Relaxed structures: P-3m1 PtSe2(0001) on Cmcm TiSi2(010)

12 cells of PtSe2(0001) on 11 of TiSi2(010), with [1-210] along [30-1]; the film is strained by +0.4% and −4.9% in the plane and +3.9% along its normal. The learned potential PET-MAD placed the film on the substrate, for up to three pairs of terminations. DFT then relaxed up to 6 Å on each side of the interface, with the rest of the substrate held and the rest of the film rigid, and the same atoms of each slab alone.

The interface (36 Pt, 72 Se, 88 Si and 44 Ti atoms), relaxed in r2SCAN+rVV10:
240
Lattice="-10.5672 -3.5634 0 7.0448 -10.6902 0 0 0 40.32" pbc="T T F"
Si -3.527 -13.361 6.507
Si -5.285 -11.575 6.523
Si -1.763 -11.575 6.523
Si 1.759 -11.575 6.523
Si -3.527 -9.798 6.507
Si -0.005 -9.798 6.507
Si 3.518 -9.798 6.507
Si -5.286 -8.011 6.523
Si -1.763 -8.011 6.523
Si 1.759 -8.011 6.523
Si -7.049 -6.234 6.507
Si -3.527 -6.234 6.507
Si -0.004 -6.234 6.507
Si 3.518 -6.234 6.507
Si -8.808 -4.448 6.523
Si -5.285 -4.448 6.523
Si -1.763 -4.448 6.523
Si 1.759 -4.448 6.523
Si -7.049 -2.671 6.507
Si -3.527 -2.671 6.507
Si -0.005 -2.671 6.507
Si -1.763 -0.885 6.523
Ti -1.764 -13.362 8.537
Ti -5.286 -9.798 8.537
Ti -1.764 -9.798 8.537
Ti 1.759 -9.798 8.537
Ti 5.281 -9.798 8.537
Ti -5.286 -6.235 8.537
Ti -1.764 -6.235 8.537
Ti 1.759 -6.235 8.537
Ti -5.286 -2.671 8.537
Ti -1.764 -2.671 8.537
Ti 1.759 -2.672 8.537
Si -3.525 -11.579 9.024
Si -0.003 -11.579 9.024
Si 3.52 -11.579 9.024
Si -7.048 -8.016 9.024
Si -3.525 -8.016 9.024
Si -0.003 -8.016 9.024
Si 3.52 -8.016 9.024
Si -7.048 -4.452 9.024
Si -3.525 -4.452 9.024
Si -0.003 -4.452 9.024
Si -0.003 -0.889 9.024
Si -3.523 -13.363 10.642
Si -3.523 -9.8 10.642
Si 0 -9.8 10.642
Si 3.522 -9.8 10.642
Si -7.045 -6.236 10.642
Si -3.523 -6.236 10.642
Si 0 -6.236 10.642
Si 3.522 -6.236 10.642
Si -7.045 -2.673 10.642
Si -3.523 -2.673 10.642
Si 0 -2.673 10.642
Ti -1.761 -11.581 11.261
Ti 1.761 -11.581 11.261
Ti -5.284 -8.018 11.261
Ti -1.761 -8.018 11.261
Ti 1.761 -8.018 11.261
Ti 5.284 -8.018 11.261
Ti -8.806 -4.454 11.261
Ti -5.284 -4.454 11.261
Ti -1.761 -4.454 11.261
Ti 1.761 -4.454 11.261
Ti -1.761 -0.891 11.261
Si -1.755 -13.362 13.225
Si -3.516 -11.576 13.246
Si 0.002 -11.58 13.247
Si 3.521 -11.579 13.249
Si -5.278 -9.798 13.225
Si -1.753 -9.794 13.227
Si 1.759 -9.799 13.226
Si 5.286 -9.797 13.225
Si -7.044 -8.019 13.245
Si 0.002 -8.013 13.247
Si 3.522 -8.019 13.246
Si -5.279 -6.236 13.231
Si -1.758 -6.23 13.238
Si 1.76 -6.236 13.226
Si -0.004 -4.451 13.247
Si -5.282 -2.676 13.234
Si -1.761 -2.668 13.23
Si 1.76 -2.675 13.222
Si 0.002 -0.884 13.243
Si -3.514 -8.015 13.254
Si -7.04 -4.456 13.25
Si -3.519 -4.452 13.262
Ti -3.516 -13.365 15.202
Ti -3.5 -9.787 15.204
Ti 0.004 -9.788 15.223
Ti 3.515 -9.803 15.199
Ti -7.046 -6.231 15.21
Ti -3.503 -6.217 15.237
Ti 0.005 -6.224 15.237
Ti 3.527 -6.235 15.197
Ti -7.045 -2.678 15.232
Ti -3.526 -2.676 15.226
Ti -0.006 -2.68 15.21
Si -5.277 -11.582 15.828
Si -5.277 -8.008 15.832
Si -8.815 -4.454 15.829
Si 1.762 -4.472 15.817
Si -1.745 -11.56 15.859
Si 1.744 -11.577 15.858
Si -1.726 -8.002 15.894
Si 1.767 -8.013 15.86
Si -5.285 -4.46 15.897
Si -1.741 -4.431 15.927
Si -1.761 -0.889 15.856
Si -1.81 -13.363 17.42
Si -5.27 -9.786 17.447
Si 1.743 -2.692 17.362
Si -1.764 -9.78 17.488
Si 1.779 -9.796 17.467
Si 5.293 -9.792 17.474
Si -5.277 -6.239 17.467
Si -1.725 -6.21 17.486
Si 1.819 -6.227 17.463
Si -5.288 -2.669 17.454
Si -1.754 -2.645 17.507
Ti -3.522 -11.537 17.827
Ti 3.546 -8.037 17.843
Ti 3.491 -11.594 17.862
Ti -7.015 -8.01 17.884
Ti -3.487 -7.969 17.885
Ti -0.011 -0.891 17.925
Ti -0.03 -11.584 18.015
Ti -7.082 -4.474 18.023
Ti 0.04 -7.989 18.092
Ti -3.521 -4.451 18.073
Ti 0.042 -4.441 18.178
Se -8.559 -5.913 19.936
Se -0.528 -13.232 20.097
Se 0.187 -9.823 20.096
Se 0.821 -6.245 20.127
Se -5.239 -4.816 20.125
Se -2.747 -7.471 20.237
Se -1.793 -3.86 20.156
Se 2.898 -12.008 20.288
Se -3.511 -11.023 20.276
Se -6.234 -8.486 20.29
Se 3.595 -8.504 20.308
Se -0.702 -0.279 20.341
Pt -1.395 -11.288 21.606
Pt -4.125 -8.978 21.627
Pt -0.637 -7.803 21.56
Pt 2.934 -6.503 21.64
Pt -3.172 -5.422 21.631
Pt -5.651 -2.884 21.637
Pt 2.165 -10.06 21.654
Pt 5.657 -8.944 21.682
Pt -6.635 -6.477 21.672
Pt 0.251 -4.282 21.676
Pt -9.218 -4.087 21.706
Pt -2.151 -1.816 21.696
Se -2.046 -9.355 22.946
Se 1.447 -8.061 22.937
Se 2.367 -4.429 22.885
Se -0.034 -2.207 22.935
Se -2.806 -12.791 23.029
Se 0.707 -11.602 22.965
Se -5.585 -10.509 22.992
Se 4.212 -10.514 23.029
Se -4.604 -6.95 23.014
Se -1.188 -5.866 22.997
Se -7.117 -4.417 22.954
Se -3.636 -3.372 23.002
Se -0.734 -13.169 25.72
Se 2.788 -11.981 25.72
Se -3.376 -10.793 25.72
Se 6.311 -10.793 25.72
Se 0.147 -9.605 25.72
Se -6.018 -8.418 25.72
Se 3.669 -8.418 25.72
Se -2.495 -7.23 25.72
Se -8.659 -6.042 25.72
Se 1.027 -6.042 25.72
Se -5.137 -4.854 25.72
Se -1.615 -3.666 25.72
Pt -1.306 -11.157 27.077
Pt 2.217 -9.969 27.077
Pt -3.948 -8.781 27.077
Pt 5.739 -8.782 27.077
Pt -0.425 -7.594 27.077
Pt -6.589 -6.406 27.077
Pt 3.097 -6.406 27.077
Pt -3.067 -5.218 27.077
Pt -9.231 -4.03 27.077
Pt 0.455 -4.03 27.077
Pt -5.709 -2.842 27.077
Pt -2.186 -1.655 27.077
Se -2.756 -12.709 28.432
Se 0.766 -11.521 28.432
Se -5.398 -10.333 28.432
Se 4.288 -10.333 28.432
Se -1.876 -9.146 28.432
Se 1.647 -7.958 28.432
Se -4.517 -6.77 28.432
Se -0.995 -5.582 28.432
Se -7.159 -4.394 28.432
Se 2.527 -4.394 28.432
Se -3.637 -3.207 28.432
Se -0.115 -2.019 28.432
Se -0.658 -13.008 31.212
Se 2.865 -11.82 31.212
Se -3.299 -10.632 31.212
Se 6.387 -10.632 31.212
Se 0.223 -9.444 31.212
Se -5.941 -8.257 31.212
Se 3.745 -8.257 31.212
Se -2.419 -7.069 31.212
Se -8.583 -5.881 31.212
Se 1.104 -5.881 31.212
Se -5.061 -4.693 31.212
Se -1.538 -3.505 31.212
Pt -4.749 -12.179 32.554
Pt -1.226 -10.991 32.554
Pt 2.296 -9.803 32.554
Pt -3.868 -8.615 32.554
Pt -0.346 -7.428 32.554
Pt -6.51 -6.24 32.554
Pt 3.177 -6.24 32.554
Pt -2.987 -5.052 32.554
Pt -9.152 -3.864 32.554
Pt 0.535 -3.864 32.554
Pt -5.629 -2.676 32.554
Pt -2.107 -1.489 32.554
Se -2.676 -12.539 33.917
Se 0.846 -11.352 33.917
Se -5.318 -10.164 33.917
Se 4.369 -10.164 33.917
Se -1.796 -8.976 33.917
Se 1.727 -7.788 33.917
Se -4.437 -6.6 33.917
Se -0.915 -5.413 33.917
Se -7.079 -4.225 33.917
Se 2.607 -4.225 33.917
Se -3.557 -3.037 33.917
Se -0.034 -1.849 33.917

The strained slab of P-3m1 PtSe2(0001) alone (36 Pt and 72 Se atoms), relaxed in r2SCAN+rVV10:
108
Lattice="-10.5672 -3.5634 0 7.0448 -10.6902 0 0 0 26.88" pbc="T T F"
Se -0.775 -13.293 6.579
Se 2.748 -12.105 6.579
Se -3.417 -10.918 6.579
Se 6.27 -10.918 6.579
Se 0.106 -9.73 6.579
Se -6.058 -8.542 6.579
Se 3.628 -8.542 6.579
Se -2.536 -7.354 6.579
Se -8.7 -6.166 6.579
Se 0.986 -6.167 6.579
Se -5.178 -4.979 6.579
Se -1.655 -3.791 6.579
Pt -1.346 -11.28 7.934
Pt 2.177 -10.092 7.934
Pt -3.987 -8.904 7.934
Pt 5.699 -8.904 7.934
Pt -0.465 -7.716 7.934
Pt -6.629 -6.528 7.934
Pt 3.057 -6.528 7.934
Pt -3.107 -5.341 7.934
Pt -9.271 -4.153 7.934
Pt 0.416 -4.153 7.934
Pt -5.749 -2.965 7.934
Pt -2.226 -1.777 7.934
Se -2.796 -12.828 9.27
Se 0.726 -11.64 9.27
Se -5.438 -10.452 9.27
Se 4.248 -10.452 9.27
Se -1.916 -9.265 9.27
Se 1.607 -8.077 9.27
Se -4.558 -6.889 9.27
Se -1.035 -5.701 9.27
Se -7.199 -4.513 9.27
Se 2.487 -4.513 9.27
Se -3.677 -3.325 9.27
Se -0.154 -2.138 9.27
Se -0.699 -13.109 12.076
Se 2.824 -11.921 12.076
Se -3.341 -10.734 12.076
Se 6.346 -10.734 12.076
Se 0.182 -9.546 12.076
Se -5.982 -8.358 12.076
Se 3.704 -8.358 12.076
Se -2.46 -7.17 12.076
Se -8.624 -5.982 12.076
Se 1.062 -5.982 12.076
Se -5.102 -4.795 12.076
Se -1.579 -3.607 12.076
Pt -4.793 -12.285 13.432
Pt -1.271 -11.098 13.432
Pt 2.252 -9.91 13.432
Pt -3.913 -8.722 13.432
Pt -0.39 -7.534 13.432
Pt -6.554 -6.346 13.432
Pt 3.132 -6.346 13.432
Pt -3.032 -5.158 13.432
Pt -9.196 -3.971 13.432
Pt 0.49 -3.971 13.432
Pt -5.674 -2.783 13.432
Pt -2.151 -1.595 13.432
Se -2.721 -12.649 14.787
Se 0.801 -11.461 14.787
Se -5.363 -10.274 14.787
Se 4.323 -10.274 14.787
Se -1.841 -9.086 14.787
Se 1.682 -7.898 14.787
Se -4.482 -6.71 14.787
Se -0.96 -5.523 14.787
Se -7.124 -4.335 14.787
Se 2.562 -4.335 14.787
Se -3.602 -3.147 14.787
Se -0.08 -1.959 14.787
Se -0.623 -12.948 17.568
Se 2.9 -11.76 17.568
Se -3.264 -10.573 17.568
Se 6.422 -10.573 17.568
Se 0.258 -9.385 17.568
Se -5.906 -8.197 17.568
Se 3.78 -8.197 17.568
Se -2.384 -7.009 17.568
Se -8.548 -5.821 17.568
Se 1.139 -5.821 17.568
Se -5.026 -4.634 17.568
Se -1.503 -3.446 17.568
Pt -4.714 -12.119 18.91
Pt -1.191 -10.931 18.91
Pt 2.331 -9.744 18.91
Pt -3.833 -8.556 18.91
Pt -0.311 -7.368 18.91
Pt -6.475 -6.18 18.91
Pt 3.212 -6.18 18.91
Pt -2.952 -4.992 18.91
Pt -9.117 -3.805 18.91
Pt 0.57 -3.805 18.91
Pt -5.594 -2.617 18.91
Pt -2.072 -1.429 18.91
Se -2.641 -12.48 20.273
Se 0.881 -11.292 20.273
Se -5.283 -10.104 20.273
Se 4.404 -10.104 20.273
Se -1.761 -8.916 20.273
Se 1.762 -7.729 20.273
Se -4.402 -6.541 20.273
Se -0.88 -5.353 20.273
Se -7.044 -4.165 20.273
Se 2.643 -4.165 20.273
Se -3.522 -2.977 20.273
Se 0.001 -1.79 20.273

The interface (36 Pt, 72 Se, 88 Si and 44 Ti atoms), relaxed in r2SCAN+rVV10:
240
Lattice="-10.5672 -3.5634 0 7.0448 -10.6902 0 0 0 40.96" pbc="T T F"
Si -1.76 -13.365 6.648
Si -5.283 -9.802 6.648
Si -1.761 -9.802 6.648
Si 1.762 -9.802 6.648
Si 5.284 -9.802 6.648
Si -5.283 -6.238 6.648
Si -1.76 -6.238 6.648
Si 1.762 -6.238 6.648
Si -5.283 -2.675 6.648
Si -1.761 -2.675 6.648
Si 1.762 -2.675 6.648
Ti -3.522 -11.582 7.238
Ti 0 -11.582 7.238
Ti 3.522 -11.582 7.238
Ti -7.045 -8.019 7.238
Ti -3.522 -8.019 7.238
Ti 0 -8.019 7.238
Ti 3.522 -8.019 7.238
Ti -7.045 -4.455 7.238
Ti -3.522 -4.455 7.238
Ti 0 -4.455 7.238
Ti 0 -0.892 7.238
Si -3.52 -13.36 9.19
Si -5.282 -11.579 9.212
Si -1.76 -11.579 9.212
Si 1.763 -11.579 9.212
Si -3.52 -9.797 9.19
Si 0.002 -9.797 9.19
Si 3.524 -9.797 9.19
Si -5.282 -8.015 9.212
Si -1.76 -8.015 9.212
Si 1.763 -8.015 9.212
Si -7.043 -6.234 9.19
Si -3.52 -6.234 9.19
Si 0.002 -6.234 9.19
Si 3.525 -6.234 9.19
Si -8.805 -4.452 9.212
Si -5.282 -4.452 9.212
Si -1.76 -4.452 9.212
Si 1.763 -4.452 9.212
Si -7.043 -2.67 9.19
Si -3.52 -2.67 9.19
Si 0.002 -2.67 9.19
Si -1.76 -0.889 9.212
Ti -1.761 -13.363 11.207
Ti -5.284 -9.799 11.207
Ti -1.761 -9.799 11.207
Ti 1.761 -9.799 11.207
Ti 5.284 -9.799 11.207
Ti -5.284 -6.236 11.207
Ti -1.761 -6.236 11.207
Ti 1.761 -6.236 11.207
Ti -5.284 -2.672 11.207
Ti -1.761 -2.672 11.207
Ti 1.761 -2.672 11.207
Si -3.522 -11.581 11.78
Si 0 -11.581 11.78
Si 3.522 -11.581 11.78
Si -7.045 -8.018 11.78
Si -3.522 -8.018 11.78
Si 0 -8.018 11.78
Si 3.522 -8.018 11.78
Si -7.045 -4.454 11.78
Si -3.522 -4.454 11.78
Si 0 -4.454 11.78
Si 0 -0.891 11.78
Si -3.522 -13.363 13.356
Si -3.522 -9.799 13.356
Si 0 -9.799 13.356
Si 3.522 -9.799 13.356
Si -7.045 -6.236 13.356
Si -3.522 -6.236 13.356
Si 0 -6.236 13.356
Si 3.522 -6.236 13.356
Si -7.045 -2.673 13.356
Si -3.522 -2.673 13.356
Si 0 -2.673 13.356
Ti -5.274 -11.573 13.947
Ti 1.757 -11.582 13.927
Ti 1.762 -8.018 13.929
Ti -5.286 -4.461 13.944
Ti -1.767 -4.456 13.932
Ti 1.773 -4.45 13.929
Ti -8.8 -4.449 13.937
Ti -1.76 -0.886 13.928
Ti -1.763 -11.579 13.955
Ti -5.279 -8.019 13.969
Ti -1.768 -8.022 13.951
Si 3.514 -11.577 15.921
Si 1.763 -9.803 15.928
Si 5.299 -9.797 15.928
Si 0.005 -8.015 15.933
Si 3.532 -8.008 15.928
Si -1.76 -6.223 15.946
Si 1.762 -6.229 15.925
Si 0.01 -4.443 15.918
Si -5.297 -2.675 15.942
Si -1.757 -2.664 15.927
Si 0.014 -0.892 15.938
Si -1.753 -13.373 15.973
Si -3.511 -11.584 15.983
Si 0 -11.593 15.96
Si -5.275 -9.794 15.98
Si -1.753 -9.8 15.976
Si -7.042 -8.01 15.979
Si -3.51 -8.012 15.995
Si -8.794 -6.233 15.953
Si -5.277 -6.234 15.987
Si -7.041 -4.463 15.972
Si -3.527 -4.448 15.956
Ti 0.023 -6.199 17.842
Ti 0.008 -9.79 17.924
Ti 3.528 -9.792 17.866
Ti -7.054 -2.696 17.931
Ti -3.535 -2.654 17.873
Ti 0.004 -2.655 17.854
Ti -3.524 -13.372 17.978
Ti -3.484 -9.779 18.02
Ti -7.032 -6.266 17.971
Ti 3.517 -6.272 17.96
Ti -3.477 -6.212 17.997
Si 1.75 -8.012 18.229
Si -5.265 -11.584 18.293
Si -1.766 -0.891 18.264
Si -1.74 -4.423 18.436
Si 1.761 -11.575 18.543
Si -5.274 -8.025 18.482
Si -1.716 -7.991 18.508
Si -1.73 -11.595 18.623
Si -5.268 -4.427 18.622
Si 1.739 -4.446 18.572
Si -8.797 -4.484 18.67
Se -2.001 -2.657 20.154
Se 2.959 -10.497 20.388
Se -0.109 -8.585 20.534
Se 3.532 -7.051 20.646
Se -3.494 -9.588 20.737
Se 6.347 -9.638 20.708
Se -2.744 -6.063 20.712
Se -6.245 -7.196 20.837
Se -0.923 -12.083 20.911
Se 0.921 -4.738 20.861
Se -5.362 -3.743 20.962
Se -8.784 -4.849 21.074
Pt 2.096 -8.733 21.932
Pt 4.789 -11.166 21.967
Pt -4.945 -11.145 22.023
Pt -0.583 -6.427 22.017
Pt -3.22 -4.048 22.135
Pt 1.21 -12.332 22.18
Pt -1.44 -9.998 22.155
Pt -4.114 -7.591 22.166
Pt 2.93 -5.204 22.212
Pt -2.354 -13.545 22.344
Pt 0.295 -2.824 22.291
Pt -6.719 -5.244 22.405
Se 0.744 -10.27 23.348
Se 4.16 -9.113 23.333
Se -3.708 -1.932 23.334
Se -2.003 -7.953 23.407
Se 1.442 -6.829 23.4
Se -1.165 -4.423 23.419
Se -2.967 -11.475 23.536
Se -5.544 -9.221 23.477
Se -4.612 -5.638 23.619
Se -0.385 -0.851 23.559
Se -8.092 -6.838 23.745
Se -7.383 -3.259 23.776
Se -0.807 -11.876 26.259
Se 2.715 -10.688 26.259
Se -3.449 -9.501 26.259
Se 6.238 -9.501 26.259
Se 0.073 -8.313 26.259
Se -6.091 -7.125 26.259
Se 3.596 -7.125 26.259
Se -2.568 -5.937 26.259
Se -8.733 -4.75 26.259
Se 0.954 -4.75 26.259
Se -5.21 -3.562 26.259
Se -1.688 -2.374 26.259
Pt -2.259 -13.428 27.615
Pt 1.263 -12.24 27.615
Pt -4.901 -11.052 27.615
Pt 4.785 -11.052 27.615
Pt -1.379 -9.864 27.615
Pt 2.143 -8.677 27.615
Pt -4.021 -7.489 27.615
Pt -0.498 -6.301 27.615
Pt -6.662 -5.113 27.615
Pt 3.024 -5.113 27.615
Pt -3.14 -3.925 27.615
Pt 0.382 -2.738 27.615
Se -2.83 -11.416 28.97
Se 0.693 -10.229 28.97
Se -5.471 -9.041 28.97
Se 4.215 -9.041 28.97
Se -1.949 -7.853 28.97
Se -8.113 -6.665 28.97
Se 1.573 -6.665 28.97
Se -4.591 -5.477 28.97
Se -1.068 -4.29 28.97
Se -7.233 -3.102 28.97
Se -3.71 -1.914 28.97
Se -0.188 -0.726 28.97
Se -4.253 -12.903 31.751
Se -0.731 -11.715 31.751
Se 2.791 -10.528 31.751
Se -3.373 -9.34 31.751
Se 0.15 -8.152 31.751
Se -6.014 -6.964 31.751
Se 3.672 -6.964 31.751
Se -2.492 -5.776 31.751
Se -8.656 -4.588 31.751
Se 1.03 -4.589 31.751
Se -5.134 -3.401 31.751
Se -1.611 -2.213 31.751
Pt -2.18 -13.262 33.093
Pt 1.342 -12.074 33.093
Pt -4.822 -10.886 33.093
Pt 4.865 -10.886 33.093
Pt -1.3 -9.698 33.093
Pt 2.223 -8.511 33.093
Pt -3.941 -7.323 33.093
Pt -0.419 -6.135 33.093
Pt -6.583 -4.947 33.093
Pt 3.103 -4.947 33.093
Pt -3.061 -3.759 33.093
Pt 0.462 -2.572 33.093
Se -2.749 -11.247 34.456
Se 0.773 -10.059 34.456
Se -5.391 -8.871 34.456
Se 4.295 -8.871 34.456
Se -1.869 -7.684 34.456
Se -8.033 -6.496 34.456
Se 1.654 -6.496 34.456
Se -4.511 -5.308 34.456
Se -0.988 -4.12 34.456
Se -7.152 -2.932 34.456
Se -3.63 -1.744 34.456
Se -0.108 -0.557 34.456

The interface (36 Pt, 72 Se, 88 Si and 44 Ti atoms), relaxed in r2SCAN+rVV10:
240
Lattice="-10.5672 -3.5634 0 7.0448 -10.6902 0 0 0 43.2" pbc="T T F"
Ti -3.525 -13.363 7.618
Ti -3.526 -9.8 7.618
Ti -0.003 -9.8 7.618
Ti 3.519 -9.8 7.618
Ti -7.048 -6.236 7.618
Ti -3.526 -6.236 7.618
Ti -0.003 -6.236 7.618
Ti 3.519 -6.236 7.618
Ti -7.048 -2.673 7.618
Ti -3.526 -2.673 7.618
Ti -0.003 -2.673 7.618
Si -1.764 -11.581 7.801
Si 1.758 -11.581 7.801
Si -5.287 -8.017 7.801
Si -1.764 -8.017 7.801
Si 1.758 -8.017 7.801
Si 5.28 -8.017 7.801
Si -8.809 -4.454 7.801
Si -5.287 -4.454 7.801
Si -1.764 -4.454 7.801
Si 1.758 -4.454 7.801
Si -1.764 -0.89 7.801
Si -1.762 -13.364 9.529
Si -5.284 -9.801 9.529
Si -1.762 -9.801 9.529
Si 1.76 -9.801 9.529
Si 5.283 -9.801 9.529
Si -5.284 -6.237 9.529
Si -1.762 -6.237 9.529
Si 1.76 -6.238 9.529
Si -5.284 -2.674 9.529
Si -1.762 -2.674 9.529
Si 1.76 -2.674 9.529
Ti -3.522 -11.583 10.197
Ti 0.001 -11.583 10.197
Ti 3.523 -11.583 10.197
Ti -7.044 -8.02 10.197
Ti -3.522 -8.02 10.197
Ti 0.001 -8.02 10.197
Ti 3.523 -8.02 10.197
Ti -7.044 -4.457 10.197
Ti -3.522 -4.457 10.197
Ti 0.001 -4.457 10.197
Ti 0.001 -0.893 10.197
Si -3.522 -13.363 12.151
Si -1.761 -11.581 12.158
Si 1.761 -11.581 12.158
Si -3.522 -9.799 12.151
Si 0 -9.799 12.151
Si 3.522 -9.799 12.151
Si -5.284 -8.018 12.158
Si -1.761 -8.018 12.158
Si 1.761 -8.018 12.158
Si 5.284 -8.018 12.158
Si -7.045 -6.236 12.151
Si -3.522 -6.236 12.151
Si 0 -6.236 12.151
Si 3.522 -6.236 12.151
Si -8.806 -4.454 12.158
Si -5.284 -4.454 12.158
Si -1.761 -4.454 12.158
Si 1.761 -4.454 12.158
Si -7.045 -2.673 12.151
Si -3.522 -2.673 12.151
Si 0 -2.673 12.151
Si -1.761 -0.891 12.158
Ti -1.761 -13.363 14.138
Ti -5.284 -9.799 14.138
Ti -1.761 -9.799 14.138
Ti 1.761 -9.799 14.138
Ti 5.284 -9.799 14.138
Ti -5.284 -6.236 14.138
Ti -1.761 -6.236 14.138
Ti 1.761 -6.236 14.138
Ti -5.284 -2.673 14.138
Ti -1.761 -2.673 14.138
Ti 1.761 -2.673 14.138
Si -0.001 -11.582 14.748
Si 3.525 -11.582 14.746
Si -0.003 -8.019 14.739
Si 3.527 -8.016 14.743
Si -0.002 -4.455 14.745
Si -3.523 -11.581 14.756
Si -7.042 -8.017 14.751
Si -3.523 -8.018 14.756
Si -7.043 -4.454 14.754
Si -3.522 -4.455 14.752
Si -0.003 -0.891 14.753
Si -3.519 -13.363 16.391
Si -3.524 -9.799 16.395
Si -0.003 -9.798 16.379
Si 3.534 -9.796 16.378
Si -7.046 -6.238 16.384
Si -3.527 -6.235 16.385
Si -0.012 -6.243 16.375
Si 3.523 -6.238 16.385
Si -7.04 -2.67 16.385
Si -3.514 -2.669 16.381
Si -0.005 -2.679 16.381
Ti 1.776 -11.57 16.837
Ti 1.756 -8.019 16.826
Ti -1.764 -4.46 16.837
Ti -1.752 -11.586 16.878
Ti -5.293 -8.007 16.878
Ti -1.769 -8.016 16.861
Ti 5.282 -8.016 16.869
Ti -8.802 -4.467 16.864
Ti 1.746 -4.467 16.858
Ti -5.277 -4.441 16.867
Ti -1.753 -0.899 16.856
Si -1.771 -13.383 18.904
Si 3.533 -11.579 18.921
Si -5.275 -9.79 18.935
Si -1.778 -9.797 18.913
Si 1.761 -9.79 18.861
Si 5.289 -9.81 18.918
Si -7.073 -8.033 18.935
Si -3.535 -8.026 18.938
Si 3.501 -8.029 18.942
Si 1.77 -6.261 18.88
Si -1.774 -6.227 18.933
Si -0.023 -4.458 18.918
Si -7.036 -4.447 18.937
Si -3.514 -4.449 18.9
Si 1.767 -2.693 18.897
Si -5.287 -2.64 18.92
Si 0.019 -0.887 18.94
Si -3.513 -11.582 18.964
Si 0.034 -11.566 18.986
Si -0.008 -8.02 18.953
Si -5.274 -6.212 18.955
Si -1.76 -2.689 18.956
Se -0.736 -12.045 21.902
Se 2.807 -10.865 21.901
Se 6.314 -9.674 21.943
Se 0.173 -8.504 21.9
Se -5.969 -7.333 21.9
Se 3.712 -7.329 21.94
Se -2.471 -6.145 21.884
Se -8.638 -4.91 21.869
Se 1.075 -4.936 21.861
Se -5.117 -3.748 21.863
Se -1.611 -2.546 21.859
Se -3.365 -9.705 21.957
Pt 1.357 -12.421 23.238
Pt -0.398 -6.48 23.227
Pt -6.564 -5.294 23.227
Pt -3.042 -4.113 23.226
Pt 0.482 -2.917 23.204
Pt -2.17 -13.613 23.277
Pt -4.806 -11.245 23.328
Pt 4.872 -11.238 23.27
Pt -1.289 -10.047 23.286
Pt 2.242 -8.855 23.286
Pt -3.916 -7.683 23.288
Pt 3.124 -5.292 23.27
Se -2.716 -11.606 24.646
Se 0.799 -10.414 24.607
Se -5.383 -9.211 24.647
Se 4.298 -9.246 24.649
Se -1.829 -8.017 24.614
Se -8.031 -6.824 24.572
Se 1.657 -6.823 24.605
Se -4.493 -5.64 24.583
Se -0.96 -4.461 24.562
Se -7.122 -3.287 24.582
Se -3.626 -2.113 24.584
Se -0.09 -0.929 24.596
Se -4.145 -13.07 27.429
Se -0.623 -11.882 27.429
Se 2.899 -10.694 27.429
Se -3.265 -9.507 27.429
Se 0.257 -8.319 27.429
Se -5.907 -7.131 27.429
Se 3.78 -7.131 27.429
Se -2.384 -5.943 27.429
Se -8.549 -4.755 27.429
Se 1.138 -4.755 27.429
Se -5.026 -3.568 27.429
Se -1.504 -2.38 27.429
Pt -2.076 -13.434 28.786
Pt 1.447 -12.246 28.786
Pt -4.717 -11.058 28.786
Pt 4.969 -11.058 28.786
Pt -1.195 -9.87 28.786
Pt 2.327 -8.683 28.786
Pt -3.837 -7.495 28.786
Pt -0.314 -6.307 28.786
Pt -6.479 -5.119 28.786
Pt 3.208 -5.119 28.786
Pt -2.956 -3.932 28.786
Pt 0.566 -2.744 28.786
Se -2.646 -11.422 30.141
Se 0.877 -10.235 30.141
Se -5.287 -9.047 30.141
Se 4.399 -9.047 30.141
Se -1.765 -7.859 30.141
Se -7.929 -6.671 30.141
Se 1.757 -6.671 30.141
Se -4.407 -5.483 30.141
Se -0.884 -4.295 30.141
Se -7.049 -3.108 30.141
Se -3.526 -1.92 30.141
Se -0.004 -0.732 30.141
Se -4.069 -12.909 32.921
Se -0.547 -11.721 32.921
Se 2.976 -10.534 32.921
Se -3.189 -9.346 32.921
Se 0.334 -8.158 32.921
Se -5.83 -6.97 32.921
Se 3.856 -6.97 32.921
Se -2.308 -5.782 32.921
Se -8.472 -4.594 32.921
Se 1.214 -4.595 32.921
Se -4.95 -3.407 32.921
Se -1.427 -2.219 32.921
Pt -1.996 -13.268 34.263
Pt 1.526 -12.08 34.263
Pt -4.638 -10.892 34.263
Pt 5.049 -10.892 34.263
Pt -1.115 -9.704 34.263
Pt -7.28 -8.517 34.263
Pt 2.407 -8.517 34.263
Pt -3.757 -7.329 34.263
Pt -0.235 -6.141 34.263
Pt -6.399 -4.953 34.263
Pt -2.877 -3.765 34.263
Pt 0.646 -2.578 34.263
Se -2.565 -11.253 35.626
Se 0.957 -10.065 35.626
Se -5.207 -8.877 35.626
Se 4.479 -8.877 35.626
Se -1.685 -7.69 35.626
Se -7.849 -6.502 35.626
Se 1.838 -6.502 35.626
Se -4.326 -5.314 35.626
Se -0.804 -4.126 35.626
Se -6.968 -2.938 35.626
Se -3.446 -1.75 35.626
Se 0.077 -0.563 35.626
